Relaxed surfaces of Zr4AlN2 (P63/mmc)

Miller indices refer to the conventional cell with roughly a = 3.3 Å, c = 24.7 Å. A slab's termination, or an adsorbate's site, needn't be the most stable one. Unless it was free, the lattice is the bulk crystal's, which may come from another functional.

A (0001) slab with O added as an adsorbate (Al6N12OZr24, net moment 4.3 μB), relaxed in r2SCAN with the first 33 atoms held:
43
Lattice="0 5.6531 0 -4.8957 2.8266 0 0 0 37.1803" pbc="T T F"
Zr -1.632 0.942 6.288
Zr -3.264 3.769 6.288
Zr 0 3.769 6.288
N 0 0 7.537
N -1.632 2.827 7.537
N -3.264 5.653 7.537
Zr -3.264 1.884 8.792
Zr 0 1.884 8.792
Zr -1.632 4.711 8.792
Al -1.632 0.942 11.12
Al -3.264 3.769 11.12
Al 0 3.769 11.12
Zr -3.264 1.884 13.427
Zr 0 1.884 13.427
Zr -1.632 4.711 13.427
N 0 0 14.703
N -1.632 2.827 14.703
N -3.264 5.653 14.703
Zr -1.632 0.942 15.979
Zr -3.264 3.769 15.979
Zr 0 3.769 15.979
Zr -3.264 1.884 18.701
Zr 0 1.884 18.701
Zr -1.632 4.711 18.701
N 0 0 19.977
N -1.632 2.827 19.977
N -3.264 5.653 19.977
Zr -1.632 0.942 21.253
Zr -3.264 3.769 21.253
Zr 0 3.769 21.253
Al -3.264 1.884 23.561
Al 0 1.884 23.561
Al -1.632 4.711 23.561
Zr -1.632 0.943 25.86
Zr -3.264 3.769 25.896
Zr -0.001 3.769 25.896
N -0.023 0.013 27.161
N -1.633 2.801 27.161
N -3.242 5.666 27.161
Zr -3.199 1.847 28.429
Zr -0.066 1.847 28.429
Zr -1.633 4.787 28.429
O -1.632 0.942 29.512
